Relaxed crystal structures

VZn3 (Pm-3m), no spin, relaxed in r2SCAN:
{"group": "Pm-3m", "cell": {"a": 3.78}, "sites": [["V", "1a", 0, 0, 0], ["Zn", "3c", 0, 0.5, 0.5]]}
